Relaxed structures from a DFT study of interstitial H at the coherent twin boundary on (111) in ZnTe (F-43m)

They can include metastable forms and reference structures, such as a clean host or a free molecule. Learned potentials proposed many of the starting structures, and made any amorphous part.

A guest at one site (HTe120Zn120, charge +1), relaxed in r2SCAN:
241
Lattice="12.9704 -7.4884 0 0 14.9769 0 0 0 35.3345" pbc="T T T"
Te 10.808 -3.755 2.623
Te 4.339 -0.003 2.619
Te 8.648 -0.009 2.623
Te 12.969 -0.016 2.619
Te 6.488 3.734 2.623
Te 10.803 3.732 2.625
Te 2.163 3.752 2.613
Te 4.328 7.473 2.619
Te 8.648 7.479 2.623
Te 12.958 7.485 2.619
Te 2.163 11.181 2.594
Te 6.494 11.221 2.625
Zn 2.163 13.701 3.332
Zn 6.498 -1.266 3.5
Zn 10.808 -1.259 3.501
Zn 0.015 2.503 3.47
Zn 4.312 2.503 3.469
Zn 8.644 2.481 3.509
Zn 12.954 2.475 3.493
Zn 2.163 6.245 3.508
Zn 6.489 6.23 3.501
Zn 10.799 6.222 3.5
Zn 4.343 9.963 3.493
Zn 8.653 9.97 3.509
Te 2.163 13.354 6.031
Te 12.917 -4.957 6.141
Te 4.379 2.531 6.141
Te 8.654 -4.997 6.162
Te 6.499 -1.245 6.157
Te 10.791 -1.248 6.153
Te 12.957 2.441 6.15
Te 8.642 2.492 6.162
Te 2.163 6.231 6.16
Te 6.506 6.24 6.153
Te 10.798 6.243 6.157
Te 4.339 9.929 6.15
H 2.163 -0.035 6.596
Zn 8.653 -2.508 7.068
Zn 12.948 -2.451 7.065
Zn 6.509 1.235 7.098
Zn 10.782 1.228 7.068
Zn 12.836 4.888 7.099
Zn 4.349 5.037 7.065
Zn 8.644 4.98 7.068
Zn 2.163 8.716 7.072
Zn 6.514 8.717 7.068
Zn 10.787 8.724 7.098
Zn 4.461 12.377 7.099
Zn 2.163 1.857 7.272
Te 10.809 -6.238 9.734
Te 4.339 -2.501 9.721
Te 8.65 -2.496 9.716
Te 12.968 -2.484 9.715
Te 10.806 1.25 9.715
Te 6.487 1.251 9.734
Te 4.329 5.005 9.715
Te 8.646 4.993 9.716
Te 12.957 4.988 9.721
Te 2.163 8.739 9.716
Te 6.491 8.738 9.715
Te 2.163 1.278 9.786
Zn 8.642 -4.986 10.62
Zn 12.941 -4.96 10.646
Zn 6.502 -1.245 10.625
Zn 10.804 -1.241 10.617
Zn 4.355 2.528 10.646
Zn 8.654 2.502 10.62
Zn 12.969 2.483 10.618
Zn 2.163 6.245 10.616
Zn 6.492 6.247 10.617
Zn 10.794 6.244 10.625
Zn 4.327 9.971 10.618
Zn 2.163 13.694 10.593
Te 2.163 -1.238 13.229
Te 2.163 6.246 13.25
Te 0.001 9.988 13.25
Te 4.325 9.988 13.25
Te 8.648 -4.988 13.254
Te 12.966 -4.981 13.27
Te 6.488 -1.247 13.255
Te 10.809 -1.243 13.251
Te 4.33 2.508 13.27
Te 8.649 2.5 13.254
Te 6.488 6.246 13.251
Te 10.808 6.242 13.255
Zn 12.969 -7.485 14.136
Zn 6.486 -3.743 14.142
Zn 10.8 -3.733 14.149
Zn 4.327 0.004 14.136
Zn 8.649 0.005 14.142
Zn 10.81 3.745 14.142
Zn 2.163 3.756 14.148
Zn 6.496 3.755 14.149
Zn 0.001 7.492 14.14
Zn 4.325 7.492 14.14
Zn 8.647 7.494 14.142
Zn 2.163 11.239 14.131
Te 6.486 -3.742 16.779
Te 10.808 -3.74 16.784
Te 0.003 0.001 16.774
Te 4.323 0.001 16.774
Te 8.648 0.002 16.779
Te 2.163 3.749 16.783
Te 6.488 3.749 16.784
Te 10.81 3.746 16.779
Te 0.001 7.492 16.777
Te 4.325 7.492 16.777
Te 8.649 7.491 16.779
Te 2.163 11.238 16.769
Zn 10.811 -6.239 17.662
Zn 4.324 -2.494 17.662
Zn 8.645 -2.493 17.667
Zn 6.485 1.25 17.662
Zn 10.81 1.25 17.664
Zn 2.163 1.25 17.662
Zn 0 4.997 17.666
Zn 4.325 4.997 17.666
Zn 8.651 4.995 17.667
Zn 2.163 8.741 17.659
Zn 6.487 8.738 17.664
Zn 0.002 12.483 17.662
Te 10.811 -6.241 20.303
Te 4.324 -2.496 20.302
Te 8.647 -2.496 20.306
Te 2.163 1.248 20.303
Te 6.485 1.248 20.303
Te 10.81 1.248 20.304
Te 0.001 4.994 20.306
Te 4.325 4.994 20.306
Te 8.649 4.993 20.306
Te 2.163 8.738 20.3
Te 6.487 8.737 20.304
Te 0.002 12.481 20.302
Zn 8.649 -4.993 21.185
Zn 2.163 -1.248 21.185
Zn 6.485 -1.248 21.186
Zn 10.809 -1.248 21.186
Zn 0.001 2.496 21.185
Zn 4.324 2.496 21.185
Zn 8.647 2.496 21.185
Zn 2.163 6.243 21.185
Zn 6.487 6.241 21.186
Zn 10.811 6.241 21.186
Zn 0.001 9.985 21.184
Zn 4.324 9.985 21.184
Te 8.649 -4.995 23.829
Te 2.163 -1.25 23.829
Te 6.486 -1.25 23.829
Te 10.81 -1.25 23.83
Te 0.001 2.494 23.829
Te 4.325 2.494 23.829
Te 8.648 2.494 23.829
Te 2.163 6.239 23.829
Te 6.487 6.238 23.83
Te 10.811 6.238 23.829
Te 0.001 9.983 23.828
Te 4.325 9.983 23.828
Zn 10.81 -3.747 24.713
Zn 0.002 -0.002 24.713
Zn 4.324 -0.002 24.713
Zn 8.648 -0.002 24.713
Zn 2.163 3.742 24.711
Zn 6.486 3.742 24.713
Zn 10.81 3.742 24.712
Zn 0.001 7.487 24.712
Zn 4.325 7.487 24.712
Zn 8.649 7.486 24.713
Zn 2.163 11.23 24.712
Zn 6.487 11.23 24.712
Te 10.81 -3.749 27.37
Te 4.325 -0.005 27.371
Te 8.648 -0.004 27.37
Te 2.163 3.739 27.368
Te 6.487 3.74 27.37
Te 10.81 3.74 27.369
Te 0.001 7.484 27.37
Te 4.325 7.484 27.37
Te 8.649 7.484 27.37
Te 2.163 11.228 27.37
Te 6.487 11.228 27.369
Te 0.002 14.972 27.37
Zn 6.487 -1.253 28.249
Zn 10.81 -1.252 28.249
Zn 0.002 2.491 28.249
Zn 4.325 2.491 28.249
Zn 8.649 2.492 28.249
Zn 2.163 6.234 28.246
Zn 6.487 6.236 28.249
Zn 10.81 6.235 28.249
Zn 0.001 9.98 28.249
Zn 4.326 9.98 28.249
Zn 8.648 9.98 28.249
Zn 2.163 13.724 28.25
Te 6.487 -1.255 30.899
Te 10.809 -1.254 30.899
Te 0.001 2.489 30.898
Te 4.325 2.489 30.898
Te 8.649 2.49 30.899
Te 2.163 6.23 30.895
Te 6.487 6.234 30.899
Te 10.809 6.233 30.899
Te 0.001 9.978 30.899
Te 4.326 9.978 30.899
Te 8.648 9.978 30.899
Te 2.163 13.721 30.9
Zn 8.649 -2.503 31.772
Zn 2.163 1.241 31.769
Zn 6.487 1.241 31.769
Zn 10.81 1.241 31.772
Zn 0 4.985 31.768
Zn 4.326 4.985 31.768
Zn 8.648 4.985 31.772
Zn 2.163 8.726 31.762
Zn 6.487 8.73 31.772
Zn 10.81 8.73 31.769
Zn 0 12.474 31.77
Zn 4.326 12.474 31.77
Te 8.649 -2.505 34.428
Te 12.969 -2.506 34.424
Te 2.163 1.24 34.426
Te 6.49 1.24 34.425
Te 10.809 1.239 34.428
Te 4.327 4.983 34.424
Te 8.648 4.984 34.428
Te 2.163 8.716 34.416
Te 6.487 8.728 34.428
Te 10.807 8.729 34.425
Te -0.001 12.471 34.427
Te 4.327 12.471 34.427
Zn 10.809 -3.753 35.299
Zn 4.328 -0.006 35.287
Zn 8.649 -0.009 35.3
Zn 2.163 3.739 35.286
Zn 6.487 3.735 35.299
Zn 10.807 3.734 35.3
Zn -0.001 7.478 35.297
Zn 4.327 7.478 35.297
Zn 8.648 7.479 35.3
Zn 12.968 7.482 35.287
Zn 2.163 11.211 35.266
Zn 6.49 11.223 35.3

A guest at one site (HTe120Zn120, charge +1), relaxed in r2SCAN:
241
Lattice="12.9704 -7.4884 0 0 14.9769 0 0 0 35.3345" pbc="T T T"
Te 6.497 -3.742 2.623
Te 10.825 -3.74 2.624
Te 0.015 0.006 2.624
Te 4.334 -0.007 2.614
Te 8.657 0.002 2.625
Te 2.172 3.746 2.621
Te 6.497 3.744 2.618
Te 10.82 3.748 2.623
Te 0.003 7.495 2.614
Te 4.332 7.494 2.618
Te 8.669 7.497 2.61
Te 2.172 11.235 2.625
Zn 8.662 -4.986 3.489
Zn 2.173 -1.246 3.497
Zn 6.497 -1.247 3.496
Zn 10.819 -1.245 3.497
Zn 0.013 2.5 3.504
Zn 4.334 2.487 3.472
Zn 8.66 2.498 3.492
Zn 2.162 6.248 3.472
Zn 6.506 6.249 3.452
Zn 10.825 6.244 3.489
Zn 0.01 9.988 3.496
Zn 4.335 9.99 3.492
Te 8.674 -4.979 6.147
Te 4.34 2.48 6.134
Te 2.159 6.258 6.134
Te 6.545 6.271 6.118
Te 10.837 6.252 6.147
Te 2.177 -1.245 6.154
Te 6.496 -1.247 6.152
Te 10.823 -1.242 6.154
Te 0.019 2.503 6.165
Te 8.662 2.496 6.153
Te 0.009 9.988 6.152
Te 4.334 9.992 6.153
Zn 4.378 5.02 6.81
Zn 10.826 -6.234 7.044
Zn 4.335 -2.489 7.043
Zn 8.659 -2.486 7.037
Zn 6.505 1.245 7.032
Zn 10.824 1.249 7.043
Zn 8.684 4.995 6.996
Zn 2.172 8.75 7.031
Zn 6.509 8.761 6.996
Zn 0.019 12.481 7.037
Zn 2.171 1.243 7.051
Zn 0.004 4.998 7.05
H 2.76 4.088 8.875
Te 4.065 4.839 9.577
Te 8.63 -2.495 9.699
Te 12.916 -2.491 9.721
Te 2.142 1.193 9.721
Te 6.499 1.223 9.699
Te 10.801 1.242 9.706
Te 8.683 4.95 9.677
Te 12.966 4.972 9.699
Te 10.808 8.732 9.705
Te 2.15 8.756 9.699
Te 6.469 8.784 9.677
Te 4.318 12.472 9.706
Zn 8.667 -4.969 10.604
Zn 12.968 -4.997 10.613
Zn 6.474 -1.269 10.612
Zn 10.763 -1.243 10.616
Zn 8.645 2.454 10.633
Zn 12.949 2.492 10.612
Zn 10.843 6.241 10.604
Zn 4.289 9.998 10.633
Zn 2.147 13.681 10.616
Zn 4.331 2.329 10.669
Zn 2.024 6.325 10.669
Zn 7.01 6.54 10.8
Te 12.962 -5.001 13.249
Te 6.48 -1.253 13.25
Te 12.966 2.489 13.25
Te 10.802 6.233 13.244
Te 8.64 9.977 13.244
Te 10.798 -1.256 13.253
Te 4.317 2.48 13.277
Te 8.658 2.481 13.258
Te 2.148 6.237 13.277
Te 6.464 6.224 13.289
Te 4.319 9.996 13.258
Te 2.153 13.718 13.253
Zn 10.803 -3.751 14.142
Zn 6.49 -3.743 14.147
Zn 2.142 3.729 14.149
Zn 10.816 3.742 14.147
Zn 12.965 7.481 14.142
Zn 4.316 -0.027 14.155
Zn 8.641 -0.018 14.152
Zn 12.946 0.001 14.155
Zn 6.5 3.693 14.15
Zn 4.29 7.521 14.15
Zn 8.661 7.493 14.164
Zn 2.146 11.231 14.152
Te 10.804 -3.75 16.779
Te 4.319 -0.009 16.788
Te 8.643 -0.005 16.786
Te 12.964 -0.005 16.788
Te 2.156 3.737 16.783
Te 6.483 3.74 16.782
Te 10.808 3.739 16.782
Te 4.322 7.483 16.782
Te 8.646 7.484 16.791
Te 12.966 7.482 16.779
Te 2.158 11.226 16.786
Te 6.484 11.229 16.782
Zn 10.812 -6.242 17.672
Zn 8.645 -2.502 17.673
Zn 12.964 -2.502 17.671
Zn 2.156 1.24 17.671
Zn 6.481 1.24 17.672
Zn 10.803 1.244 17.674
Zn 4.317 4.985 17.669
Zn 8.648 4.984 17.672
Zn 12.968 4.988 17.673
Zn 2.156 8.732 17.672
Zn 6.482 8.736 17.672
Zn 4.321 12.472 17.674
Te 8.647 -2.5 20.31
Te 12.969 -2.501 20.308
Te 2.16 1.244 20.308
Te 6.484 1.245 20.309
Te 10.807 1.245 20.311
Te 4.323 4.988 20.306
Te 8.646 4.988 20.308
Te 2.162 8.731 20.309
Te 6.484 8.732 20.308
Te 10.808 8.732 20.309
Te 0 12.477 20.31
Te 4.323 12.476 20.311
Zn 6.485 -1.252 21.193
Zn 10.808 -1.252 21.194
Zn -0.001 2.492 21.194
Zn 4.322 2.492 21.192
Zn 8.646 2.492 21.195
Zn 2.16 6.235 21.192
Zn 6.485 6.236 21.192
Zn 10.808 6.236 21.194
Zn 0 9.98 21.193
Zn 4.323 9.98 21.195
Zn 8.646 9.981 21.194
Zn 2.161 13.725 21.194
Te 6.487 -1.251 23.834
Te 10.811 -1.251 23.834
Te 0.002 2.493 23.834
Te 4.325 2.493 23.833
Te 8.648 2.493 23.834
Te 2.163 6.237 23.833
Te 6.487 6.237 23.832
Te 10.81 6.237 23.833
Te 0.002 9.982 23.834
Te 4.325 9.981 23.834
Te 8.649 9.981 23.833
Te 2.164 13.726 23.834
Zn 6.487 -3.747 24.72
Zn 10.81 -3.747 24.72
Zn 4.325 -0.003 24.72
Zn 8.649 -0.003 24.72
Zn 2.164 3.741 24.72
Zn 6.486 3.742 24.72
Zn 10.811 3.741 24.72
Zn 0.002 7.486 24.72
Zn 4.325 7.485 24.72
Zn 8.649 7.485 24.72
Zn 2.164 11.23 24.72
Zn 0.002 14.974 24.72
Te 6.49 -3.746 27.374
Te 10.813 -3.746 27.374
Te 0.005 -0.002 27.374
Te 4.328 -0.002 27.374
Te 8.651 -0.002 27.374
Te 2.167 3.743 27.373
Te 6.489 3.743 27.373
Te 10.813 3.743 27.374
Te 0.005 7.487 27.374
Te 4.328 7.487 27.373
Te 8.651 7.487 27.374
Te 2.166 11.231 27.374
Zn 8.652 -4.994 28.256
Zn 2.167 -1.249 28.256
Zn 6.49 -1.25 28.257
Zn 10.813 -1.249 28.256
Zn 0.005 2.495 28.255
Zn 4.328 2.495 28.256
Zn 8.651 2.495 28.255
Zn 2.167 6.239 28.256
Zn 6.49 6.239 28.256
Zn 10.814 6.239 28.256
Zn 0.005 9.984 28.257
Zn 4.328 9.983 28.255
Te 8.654 -4.992 30.902
Te 2.169 -1.248 30.902
Te 6.492 -1.249 30.903
Te 10.815 -1.248 30.902
Te 0.008 2.497 30.9
Te 4.331 2.496 30.902
Te 8.653 2.496 30.901
Te 2.169 6.241 30.902
Te 6.492 6.24 30.902
Te 10.816 6.241 30.902
Te 0.006 9.985 30.903
Te 4.33 9.984 30.901
Zn 10.817 -6.239 31.774
Zn 4.331 -2.497 31.776
Zn 8.655 -2.496 31.779
Zn 2.169 1.248 31.776
Zn 6.493 1.248 31.776
Zn 10.815 1.249 31.775
Zn 0.007 4.993 31.776
Zn 4.331 4.992 31.776
Zn 8.654 4.992 31.775
Zn 2.169 8.737 31.776
Zn 6.492 8.737 31.775
Zn 0.007 12.481 31.778
Te 10.822 -6.237 34.426
Te 4.333 -2.498 34.427
Te 8.657 -2.495 34.431
Te 2.172 1.249 34.427
Te 6.495 1.248 34.427
Te 10.815 1.251 34.427
Te 0.01 4.994 34.427
Te 4.332 4.993 34.429
Te 8.657 4.994 34.427
Te 2.17 8.739 34.427
Te 6.495 8.738 34.427
Te 0.009 12.483 34.431
Zn 6.495 -3.743 35.301
Zn 10.82 -3.742 35.303
Zn 0.011 0.003 35.303
Zn 4.333 -0.002 35.295
Zn 8.656 0.001 35.303
Zn 2.17 3.745 35.299
Zn 6.495 3.745 35.296
Zn 10.818 3.746 35.301
Zn 0.007 7.492 35.295
Zn 4.332 7.491 35.296
Zn 8.66 7.492 35.29
Zn 2.171 11.234 35.303

A guest at one site (HTe120Zn120, charge +1), relaxed in r2SCAN:
241
Lattice="12.9704 -7.4884 0 0 14.9769 0 0 0 35.3345" pbc="T T T"
H 2.802 0.875 1.936
Te 10.814 -3.746 2.63
Te 8.685 0.035 2.604
Te 4.138 0.108 2.557
Te 10.806 3.745 2.629
Te 2.152 3.783 2.639
Te 6.506 3.767 2.624
Te 0.001 7.5 2.623
Te 4.322 7.492 2.629
Te 8.638 7.484 2.623
Te 12.933 7.479 2.64
Te 2.154 11.205 2.624
Te 6.476 11.183 2.604
Zn 10.846 -1.254 3.525
Zn 0.005 2.495 3.533
Zn 12.952 2.492 3.532
Zn 10.775 6.232 3.532
Zn 2.153 6.275 3.532
Zn 6.481 6.26 3.532
Zn 8.672 9.957 3.525
Zn 8.651 2.531 3.554
Zn 4.345 2.66 3.599
Zn 4.297 9.966 3.554
Zn 2.031 13.629 3.601
Zn 7.004 -1.547 3.73
Te 8.643 -4.988 6.166
Te 12.964 -4.988 6.17
Te 6.468 -1.237 6.22
Te 10.804 -1.245 6.166
Te 4.319 2.51 6.205
Te 8.659 2.507 6.18
Te 12.968 2.499 6.171
Te 2.155 6.246 6.171
Te 6.482 6.243 6.171
Te 10.802 6.245 6.171
Te 4.321 9.97 6.18
Te 2.149 13.728 6.206
Zn 10.805 -6.238 7.069
Zn 8.666 -2.506 7.095
Zn 12.968 -2.493 7.069
Zn 10.817 1.246 7.075
Zn 2.143 1.261 7.08
Zn 6.502 1.296 7.081
Zn 4.318 5.018 7.085
Zn 8.644 5.007 7.078
Zn 12.946 4.986 7.085
Zn 2.148 8.733 7.078
Zn 6.493 8.732 7.075
Zn 4.292 12.444 7.081
Te 10.807 -6.239 9.715
Te 4.322 -2.495 9.721
Te 8.649 -2.497 9.73
Te 10.807 1.249 9.719
Te 2.159 1.251 9.722
Te 6.484 1.25 9.721
Te -0.001 4.994 9.715
Te 4.321 5 9.726
Te 8.643 4.995 9.721
Te 12.963 4.992 9.726
Te 2.158 8.74 9.721
Te 6.485 8.739 9.719
Zn 12.965 -4.989 10.611
Zn 6.485 -1.247 10.613
Zn 10.814 -1.245 10.615
Zn 4.32 2.502 10.612
Zn 8.648 2.499 10.613
Zn 12.967 2.496 10.616
Zn 2.156 6.244 10.614
Zn 6.484 6.244 10.616
Zn 10.803 6.244 10.614
Zn 4.322 9.983 10.613
Zn 8.647 9.979 10.615
Zn 2.156 13.73 10.612
Te 8.647 -4.991 13.249
Te 2.161 -1.247 13.247
Te 6.484 -1.246 13.247
Te 10.809 -1.247 13.249
Te -0.001 2.498 13.247
Te 4.323 2.498 13.247
Te 8.646 2.498 13.248
Te 2.159 6.242 13.249
Te 10.807 6.243 13.249
Te 4.322 9.986 13.248
Te 12.969 2.497 13.25
Te 6.484 6.243 13.25
Zn 12.969 -7.487 14.132
Zn 6.484 -3.743 14.132
Zn 10.809 -3.743 14.133
Zn 4.322 0.002 14.132
Zn 8.647 0.002 14.132
Zn 2.16 3.746 14.132
Zn 6.484 3.746 14.132
Zn 10.807 3.746 14.133
Zn -0.001 7.49 14.135
Zn 4.322 7.49 14.133
Zn 8.646 7.49 14.135
Zn 2.161 11.234 14.132
Te 6.485 -3.743 16.772
Te 10.809 -3.743 16.773
Te 0 0.001 16.772
Te 4.324 0.001 16.772
Te 8.647 0.001 16.772
Te 2.162 3.745 16.772
Te 6.485 3.745 16.773
Te 10.808 3.745 16.773
Te 0 7.489 16.775
Te 4.323 7.49 16.773
Te 8.647 7.49 16.775
Te 2.162 11.234 16.773
Zn 10.809 -6.239 17.654
Zn 4.324 -2.495 17.654
Zn 8.647 -2.495 17.654
Zn 2.162 1.249 17.654
Zn 6.485 1.249 17.654
Zn 10.808 1.249 17.654
Zn 0 4.993 17.654
Zn 4.323 4.993 17.654
Zn 8.647 4.993 17.655
Zn 2.162 8.738 17.655
Zn 6.485 8.738 17.654
Zn 0 12.482 17.654
Te 10.81 -6.24 20.298
Te 4.325 -2.496 20.298
Te 8.648 -2.496 20.298
Te 2.163 1.248 20.298
Te 6.486 1.248 20.298
Te 10.809 1.249 20.298
Te 0.001 4.992 20.298
Te 4.325 4.993 20.298
Te 8.648 4.992 20.298
Te 2.163 8.737 20.298
Te 6.486 8.737 20.298
Te 0.001 12.481 20.298
Zn 8.648 -4.992 21.175
Zn 2.163 -1.248 21.175
Zn 6.486 -1.248 21.176
Zn 10.81 -1.247 21.175
Zn 0.001 2.496 21.176
Zn 4.325 2.496 21.175
Zn 8.648 2.496 21.176
Zn 2.163 6.241 21.175
Zn 6.486 6.241 21.175
Zn 10.81 6.241 21.175
Zn 0.001 9.985 21.175
Zn 4.325 9.985 21.176
Te 8.648 -4.993 23.822
Te 2.164 -1.248 23.823
Te 6.487 -1.248 23.823
Te 10.811 -1.247 23.822
Te 0.002 2.496 23.823
Te 4.325 2.496 23.823
Te 8.649 2.496 23.823
Te 2.163 6.241 23.822
Te 6.487 6.241 23.822
Te 10.81 6.24 23.822
Te 0.002 9.984 23.822
Te 4.326 9.984 23.823
Zn 6.487 -3.745 24.703
Zn 10.809 -3.744 24.7
Zn 0.002 0 24.702
Zn 4.326 0 24.702
Zn 8.649 0 24.703
Zn 2.164 3.745 24.702
Zn 6.487 3.744 24.702
Zn 10.811 3.745 24.702
Zn 0.002 7.488 24.703
Zn 4.325 7.487 24.702
Zn 8.649 7.488 24.703
Zn 2.163 11.232 24.702
Te 6.489 -3.746 27.365
Te 10.808 -3.742 27.361
Te 0.002 0 27.363
Te 4.327 0 27.364
Te 8.651 0 27.365
Te 2.164 3.744 27.363
Te 6.49 3.745 27.363
Te 10.814 3.745 27.363
Te 0.004 7.488 27.365
Te 4.327 7.485 27.363
Te 8.65 7.487 27.365
Te 2.165 11.231 27.363
Zn 8.65 -4.994 28.242
Zn 2.164 -1.25 28.236
Zn 6.489 -1.249 28.237
Zn 10.813 -1.248 28.241
Zn -0.001 2.498 28.231
Zn 4.328 2.497 28.236
Zn 8.653 2.497 28.235
Zn 2.165 6.239 28.243
Zn 6.489 6.24 28.242
Zn 10.812 6.241 28.243
Zn 0.004 9.984 28.242
Zn 4.327 9.981 28.236
Te 12.962 -4.986 30.883
Te 6.491 -1.25 30.892
Te 10.816 -1.248 30.895
Te 4.328 2.498 30.889
Te 8.658 2.5 30.888
Te 2.165 6.239 30.896
Te 6.49 6.239 30.896
Te 10.813 6.24 30.896
Te 0.005 9.983 30.896
Te 4.327 9.976 30.888
Te 8.651 9.98 30.895
Te 2.163 13.726 30.889
Zn 2.153 1.255 31.727
Zn 6.496 1.252 31.741
Zn 4.327 12.471 31.742
Zn 10.813 -6.243 31.772
Zn 8.655 -2.5 31.754
Zn 10.814 1.248 31.767
Zn 0.006 4.992 31.772
Zn 4.328 4.994 31.767
Zn 8.652 4.993 31.768
Zn 2.164 8.734 31.768
Zn 6.489 8.734 31.767
Zn 0.002 12.479 31.767
Te 10.822 -6.245 34.43
Te 8.669 -2.508 34.415
Te 10.819 1.247 34.426
Te 2.157 1.252 34.385
Te 6.52 1.267 34.406
Te 0.012 4.986 34.43
Te 4.328 4.997 34.426
Te 8.655 4.994 34.425
Te 2.166 8.731 34.425
Te 6.492 8.73 34.426
Te 4.326 12.444 34.406
Te -0.001 12.476 34.426
Zn 4.36 -0.019 35.106
Zn 10.829 -3.754 35.313
Zn 6.512 -3.746 35.265
Zn 8.663 -0.02 35.265
Zn 2.178 3.746 35.311
Zn 10.808 3.742 35.311
Zn 6.488 3.765 35.302
Zn 0.007 7.482 35.305
Zn 4.327 7.492 35.311
Zn 8.658 7.488 35.305
Zn 2.146 11.222 35.301
Zn 0.008 14.965 35.311
